Relaxed surfaces of Y5NiS4 (C2/m)

Miller indices refer to the conventional cell with roughly a = 13.2 Å, b = 3.9 Å, c = 9.7 Å, beta = 120.0°. A slab's termination, or an adsorbate's site, needn't be the most stable one. Unless it was free, the lattice is the bulk crystal's, which may come from another functional.

A (101) slab (4 Ni, 16 S and 20 Y atoms), relaxed in r2SCAN:
40
Lattice="3.853 0 0 0 19.9598 0 0 0 23.8395" pbc="T T F"
S 0 15.905 7.547
S 0 0.006 7.586
Ni 0 4.021 7.748
S 0 8.029 7.663
S 0 11.973 7.694
Y 1.926 2.104 7.802
Y 1.926 5.907 7.835
Y 1.926 13.975 7.911
Y 1.926 17.962 7.909
Y 1.926 9.977 7.952
Y 0 3.993 10.43
S 1.926 1.97 10.54
Y 0 8.004 10.518
S 1.926 13.973 10.526
Y 0 16.039 10.522
Ni 1.926 17.94 10.499
Y 0 19.851 10.495
S 1.926 6.027 10.606
S 1.926 9.967 10.574
Y 0 11.968 10.568
S 0 3.938 13.234
Y 1.926 1.961 13.321
S 0 7.995 13.299
Y 1.926 10.074 13.345
Ni 0 11.985 13.34
Y 1.926 13.885 13.317
S 0 15.952 13.313
Y 1.926 17.956 13.272
S 0 19.957 13.266
Y 1.926 5.972 13.41
Y 0 11.962 15.93
Y 0 15.95 15.928
Y 0 19.948 15.888
Y 0 4.058 16.005
Y 0 7.861 16.038
Ni 1.926 5.944 16.091
S 1.926 17.952 16.145
S 1.926 1.936 16.177
S 1.926 9.959 16.253
S 1.926 14.02 16.293

A (31-2) slab (4 Ni, 16 S and 20 Y atoms), relaxed in r2SCAN:
40
Lattice="8.7805 0 0 -0.0427 8.8259 0 0 0 23.7721" pbc="T T F"
S 5.365 1.785 7.619
S 7.041 5.367 7.593
S 0.075 8.784 7.596
S 3.595 7.15 7.666
Y 2.718 0.993 7.825
Ni 1.867 3.575 7.799
Y 4.38 4.421 7.841
Y 0.979 6.14 7.844
Y 8.034 2.702 7.898
Y 6.224 7.986 7.886
Y 0.169 0.132 10.478
S 2.866 0.911 10.508
Ni 8.082 2.712 10.487
Y 1.83 3.562 10.456
S 4.521 4.494 10.517
Y 7.215 5.296 10.488
S 1.033 6.325 10.521
Y 3.662 7.122 10.51
S 6.301 7.935 10.51
Y 5.556 1.857 10.566
Y 8.062 2.702 13.206
S 0.317 0.065 13.255
Y 3.008 0.997 13.316
Ni 5.536 1.848 13.285
S 1.972 3.649 13.264
Y 4.669 4.428 13.294
S 7.275 5.451 13.262
Y 1.133 6.264 13.262
S 3.762 7.06 13.251
Y 6.361 8.09 13.284
Y 0.458 0.138 15.931
Y 5.584 1.857 15.874
Y 2.12 3.567 15.947
Y 7.351 5.399 15.886
Y 3.816 7.245 15.928
Ni 2.971 0.985 15.973
S 1.2 6.235 16.106
S 8.253 2.774 16.153
S 4.72 4.602 16.176
S 6.535 8.019 16.179

A (201) slab (3 Ni, 12 S and 15 Y atoms), relaxed in r2SCAN with the first 12 atoms held:
30
Lattice="3.853 0 0 1.9265 14.2454 0 0 0 26.669" pbc="T T F"
S 1.926 11.945 11.19
Y 3.853 9.899 11.564
Ni 1.926 8.051 11.933
Y 3.853 6.203 12.301
S 1.926 4.157 12.675
Y 3.853 2.199 13.184
S 1.926 0.179 13.43
Y 1.926 12.511 13.89
S 3.853 10.596 14.35
Y 1.926 8.577 14.596
S 3.853 6.619 15.105
Y 1.926 4.572 15.479
Y 3.853 0.868 7.796
Ni 3.853 13.401 8.045
Y 1.926 11.542 8.467
S 3.853 9.461 8.677
S 3.853 5.52 9.431
Y 1.926 7.563 9.366
Y 1.926 3.629 10.006
S 3.853 1.698 10.458
Y 3.853 13.924 10.72
Ni 3.853 2.745 15.849
Y 1.926 0.883 16.399
S 1.926 13.007 16.666
Y 3.853 11.082 16.901
S 1.926 9.181 17.457
Y 3.853 7.218 17.64
S 1.926 5.415 18.353
Y 3.853 3.273 18.491
S 1.926 1.578 19.024

A (001) slab (2 Ni, 8 S and 10 Y atoms), relaxed in r2SCAN with the first 8 atoms held:
20
Lattice="3.853 0 0 -1.9265 6.6103 0 0 0 31.173" pbc="T T F"
Y 1.926 3.022 12.564
S 0 4.795 13.562
Y 0 0 14.325
S 1.926 1.815 15.088
Y 0 3.588 16.085
S 1.926 5.467 16.835
Y 1.926 0.727 17.745
Ni 0 2.435 18.543
Y 1.926 5.349 7.909
S 1.926 0.581 8.328
Y 0 2.35 9.334
Ni 1.926 4.134 10.089
Y 0 5.884 10.946
S 0 1.136 11.83
Y 1.926 4.106 19.317
S 0 6.014 20.24
Y 0 1.276 21.1
S 1.926 3.07 22.014
Y 0 4.935 22.666
S 1.926 6.516 23.452
